Relaxed point defects in RbFeHBP2O9 (P21/c)

Each is one defect in a periodic cell, named by the atoms that it adds and removes. Nearby atoms may have rearranged, and its site needn't be the most stable one. Unless it was free, the lattice is the bulk crystal's, which may come from another functional.

One O vacancy (B8Fe8H8O71P16Rb8), relaxed in r2SCAN+U:
119
Lattice="7.4036 0 9.503 9.43 -8.3423 -0.004 18.86 0 -0.008" pbc="T T T"
H 13.218 -4.801 0.046
H 22.632 -4.825 0.016
O 21.758 -4.579 0.341
O 12.333 -4.575 0.357
Rb 11.127 -7.492 0.613
Rb 20.544 -7.506 0.589
Fe 7.34 -5.466 0.619
Fe 16.763 -5.475 0.615
O 3.307 -1.806 0.58
O 12.764 -1.806 0.563
O 10.133 -2.768 0.764
O 19.55 -2.794 0.759
O 17.534 -7.07 1.428
O 27.014 -7.056 1.433
O 15.192 -5.224 1.809
O 24.652 -5.233 1.841
B 21.636 -4.66 1.815
B 12.202 -4.644 1.834
O 17.773 -4.282 1.805
O 8.346 -4.248 1.798
P 19.151 -3.671 1.937
P 9.726 -3.638 1.949
O 10.772 -4.807 2.104
O 20.205 -4.83 2.097
P 12.978 -1.979 2.053
P 22.379 -1.987 2.062
O 14.517 -7.627 2.232
O 23.98 -7.642 2.227
O 12.832 -5.856 2.342
O 22.275 -5.88 2.3
O 5.007 -1.684 2.413
O 14.479 -1.697 2.386
O 12.774 -3.458 2.489
O 22.198 -3.477 2.482
O 16.554 -0.642 2.63
P 23.769 -6.161 2.657
P 14.331 -6.142 2.663
O 7.076 -0.644 2.652
P 17.563 -7.822 2.765
P 27.011 -7.796 2.777
O 21.479 -1.078 2.886
O 12.105 -1.05 2.881
B 5.644 -0.463 2.912
B 15.116 -0.483 2.892
O 9.514 -0.097 2.892
O 18.977 -0.028 2.987
O 9.736 -2.877 3.281
O 19.145 -2.907 3.274
O 26.579 -6.915 3.943
O 17.194 -6.945 3.955
O 14.584 -5.947 4.143
Rb 16.166 -3.337 4.118
Rb 25.593 -3.309 4.121
Fe 19.925 -1.355 4.076
Fe 10.526 -1.288 4.086
O 23.955 -5.985 4.151
O 5.493 -0.374 4.38
O 14.98 -0.413 4.366
H 14.094 -0.634 4.676
H 4.567 -0.42 4.653
H 21.614 -7.668 4.768
O 20.737 -7.902 5.091
H 30.22 -8.037 5.299
O 11.749 -2.331 5.312
O 21.164 -2.3 5.315
Fe 15.772 -7.02 5.371
Fe 25.187 -7.022 5.375
Rb 10.126 -4.98 5.355
Rb 19.503 -5.011 5.359
O 9.132 -1.371 5.521
O 18.541 -1.371 5.501
O 16.569 -5.434 6.184
O 25.972 -5.433 6.181
O 16.77 -8.243 6.548
O 26.199 -8.233 6.55
B 30.065 -7.873 6.534
B 20.618 -7.829 6.569
O 23.624 -7.26 6.581
O 14.247 -7.237 6.617
P 8.722 -0.504 6.706
P 18.155 -0.493 6.689
O 28.63 -7.665 6.808
P 11.958 -2.151 6.802
P 21.383 -2.155 6.811
O 19.192 -7.67 6.855
O 30.702 -6.63 6.978
O 13.502 -4.835 6.969
O 22.952 -4.849 6.977
O 21.253 -6.609 7.059
O 22.878 -2.45 7.135
O 13.453 -2.437 7.145
O 11.766 -0.667 7.229
O 21.185 -0.681 7.262
P 13.316 -6.323 7.39
P 22.749 -6.33 7.404
O 15.513 -3.504 7.355
O 24.946 -3.496 7.361
P 16.557 -4.674 7.515
P 25.987 -4.67 7.511
B 14.083 -3.662 7.634
B 23.518 -3.663 7.637
O 11.079 -3.072 7.632
O 20.506 -3.094 7.621
O 17.936 -4.063 7.676
O 27.371 -4.065 7.653
O 8.73 -1.264 8.038
O 18.179 -1.255 8.021
O 16.144 -5.545 8.697
O 25.585 -5.537 8.7
Fe 18.945 -2.851 8.844
Fe 28.372 -2.854 8.835
Rb 24.59 -0.797 8.836
O 22.954 -6.514 8.894
O 32.343 -6.482 8.885
Rb 15.181 -0.826 8.863
O 13.962 -3.736 9.111
O 23.392 -3.737 9.112
H 13.08 -3.511 9.429
H 22.513 -3.507 9.435
